Relaxed crystal structures

Tl8S3Cl2 (C2/m), relaxed in r2SCAN+rVV10:
{"group": "C2/m", "cell": {"a": 14.21, "b": 8.009, "c": 7.297, "beta": 106.86}, "sites": [["Tl", "4i", 0.131, 0, 0.7519], ["Tl", "4i", 0.3996, 0, 0.2378], ["Tl", "8j", 0.1159, 0.2693, 0.2212], ["S", "2a", 0, 0, 0], ["S", "4h", 0, 0.2432, 0.5], ["Cl", "4i", 0.2449, 0, 0.4183]]}
